Relaxed surfaces of PrIr2Si2 (Pnma)

Miller indices refer to the conventional cell with roughly a = 9.1 Å, b = 4.1 Å, c = 10.1 Å. A slab's termination, or an adsorbate's site, needn't be the most stable one. Unless it was free, the lattice is the bulk crystal's, which may come from another functional.

A (001) slab (16 Ir, 8 Pr and 16 Si atoms), relaxed in r2SCAN:
40
Lattice="4.0929 0 0 0 9.0468 0 0 0 34.0014" pbc="T T F"
Si 3.07 4.811 7.903
Pr 1.023 2.084 7.967
Si 1.023 7.65 8.435
Ir 3.07 8.779 8.525
Ir 1.023 5.327 8.888
Ir 3.07 3.607 9.988
Si 3.07 1.298 10.198
Ir 1.023 0.186 10.545
Pr 3.07 6.812 10.958
Si 1.023 4.256 11.067
Si 1.023 8.747 12.846
Pr 3.07 2.336 12.931
Ir 1.023 4.833 13.364
Si 3.07 5.929 13.828
Ir 3.07 8.235 13.992
Ir 1.023 0.884 14.963
Si 1.023 3.214 15.118
Ir 3.07 4.323 15.578
Si 3.07 0.35 16.12
Pr 1.023 6.818 16.085
Pr 1.023 2.295 17.916
Si 3.07 4.874 17.881
Ir 3.07 8.846 18.423
Si 1.023 7.738 18.884
Ir 1.023 5.408 19.039
Ir 3.07 3.712 20.01
Si 3.07 1.406 20.173
Ir 1.023 0.309 20.637
Pr 3.07 6.86 21.071
Si 1.023 4.223 21.156
Si 1.023 8.78 22.934
Pr 3.07 2.289 23.044
Ir 1.023 4.709 23.456
Si 3.07 5.821 23.804
Ir 3.07 8.13 24.013
Ir 1.023 0.803 25.113
Ir 3.07 4.256 25.477
Si 1.023 3.127 25.566
Pr 1.023 6.608 26.035
Si 3.07 0.288 26.099

A (100) slab (16 Ir, 8 Pr and 16 Si atoms), relaxed in r2SCAN:
40
Lattice="4.0929 0 0 0 10.0974 0 0 0 33.6165" pbc="T T F"
Pr 3.07 1.605 8.207
Si 1.023 9.209 8.727
Ir 3.07 4.467 9.368
Si 1.023 3.373 9.676
Ir 3.07 8.985 9.805
Ir 1.023 1.037 10.288
Si 3.07 6.715 10.279
Ir 1.023 5.607 10.829
Si 3.07 0.588 11.441
Pr 3.07 3.473 12.197
Pr 1.023 8.483 12.311
Si 1.023 5.711 13.151
Ir 3.07 0.543 13.739
Ir 3.07 6.191 14.247
Si 1.023 1.693 14.262
Ir 1.023 3.993 14.768
Si 3.07 8.495 14.853
Ir 1.023 9.651 15.412
Si 3.07 4.458 15.883
Pr 1.023 6.703 16.76
Pr 3.07 1.655 16.856
Si 1.023 9.506 17.734
Ir 3.07 4.603 18.204
Si 1.023 3.446 18.763
Ir 3.07 9.042 18.849
Ir 1.023 1.142 19.37
Si 3.07 6.741 19.355
Ir 1.023 5.592 19.878
Si 3.07 0.662 20.465
Pr 3.07 3.435 21.306
Pr 1.023 8.522 21.419
Si 1.023 5.637 22.176
Ir 3.07 0.558 22.787
Si 1.023 1.666 23.338
Ir 3.07 6.086 23.329
Ir 1.023 3.937 23.812
Si 3.07 8.422 23.94
Ir 1.023 9.515 24.248
Si 3.07 4.16 24.889
Pr 1.023 6.654 25.41

A (101) slab (16 Ir, 8 Pr and 16 Si atoms), relaxed in r2SCAN with the first 15 atoms held:
40
Lattice="4.0929 0 0 0 13.5573 0 0 0 28.6992" pbc="T T F"
Si 1.023 3.32 12.154
Ir 3.07 4.406 12.656
Pr 3.07 1.062 12.993
Si 1.023 9.162 12.993
Ir 1.023 11.535 13.047
Ir 3.07 9.543 14.127
Pr 1.023 6.459 14.181
Si 3.07 11.916 14.181
Ir 1.023 3.114 14.518
Si 3.07 4.2 15.02
Si 1.023 1.03 15.637
Ir 3.07 13.359 16.002
Si 3.07 8.203 16.076
Pr 1.023 10.834 16.334
Ir 3.07 5.852 16.654
Si 3.07 11.76 7.982
Si 1.023 8.921 8.934
Ir 1.023 11.416 8.956
Ir 3.07 7.695 9.364
Si 3.07 2.252 9.681
Pr 1.023 4.913 9.711
Ir 3.07 13.348 9.785
Ir 1.023 1.618 10.555
Pr 3.07 10.281 10.926
Si 1.023 12.796 10.983
Ir 1.023 7.69 11.209
Si 3.07 6.507 11.495
Ir 1.023 7.738 17.296
Pr 3.07 2.708 17.672
Si 1.023 5.36 17.812
Ir 1.023 0.206 17.908
Si 3.07 12.582 18.22
Si 1.023 9.305 19.058
Ir 3.07 10.445 19.185
Pr 3.07 7.036 19.592
Si 1.023 1.569 19.819
Ir 1.023 4.092 19.806
Pr 1.023 12.056 20.486
Ir 3.07 2.12 20.739
Si 3.07 4.382 20.892

A (201) slab (24 Ir, 12 Pr and 24 Si atoms), relaxed in r2SCAN with the first 23 atoms held:
60
Lattice="4.0929 0 0 0 22.1285 0 0 0 27.897" pbc="T T F"
Ir 1.023 3.549 11.787
Pr 1.023 6.81 11.861
Ir 1.023 12.924 11.908
Ir 3.07 9.316 12.313
Si 1.023 10.598 12.339
Si 1.023 19.149 12.297
Pr 1.023 16.212 12.606
Si 3.07 13.805 12.717
Ir 1.023 21.392 13.071
Ir 3.07 19.166 13.493
Si 1.023 4.625 13.847
Pr 3.07 2.218 13.959
Si 3.07 7.832 14.225
Ir 1.023 9.114 14.251
Si 3.07 21.41 14.267
Ir 3.07 5.506 14.656
Pr 3.07 11.62 14.703
Ir 3.07 14.881 14.777
Si 3.07 17.296 14.942
Si 1.023 14.047 15.751
Ir 1.023 16.462 15.915
Ir 1.023 3.709 16.036
Pr 1.023 19.724 15.989
Si 1.023 6.348 8.2
Si 3.07 0.99 8.277
Ir 3.07 18.92 8.43
Si 1.023 20.169 8.376
Pr 1.023 3.43 8.55
Ir 1.023 8.43 9.094
Ir 1.023 0.366 9.162
Ir 3.07 6.187 9.326
Si 1.023 14.069 9.698
Pr 3.07 11.482 10.018
Si 3.07 17.082 10.04
Si 3.07 8.494 10.145
Ir 1.023 18.305 10.152
Ir 3.07 1.986 10.496
Ir 3.07 14.76 10.544
Pr 3.07 20.823 10.659
Si 3.07 4.358 10.825
Si 1.023 1.095 11.519
Ir 3.07 0.174 16.356
Si 1.023 1.372 16.371
Si 1.023 10.054 16.383
Pr 1.023 7.072 16.725
Si 3.07 4.591 16.814
Ir 1.023 12.275 17.318
Ir 3.07 10.05 17.586
Pr 3.07 15.183 17.946
Si 1.023 17.56 18.025
Ir 3.07 18.728 18.262
Ir 1.023 22.075 18.268
Si 3.07 12.237 18.527
Si 3.07 21.006 18.547
Pr 3.07 2.208 18.739
Si 1.023 4.509 18.823
Ir 3.07 5.704 18.821
Si 3.07 8.144 19.005
Ir 1.023 7.23 19.745
Pr 1.023 10.215 19.831
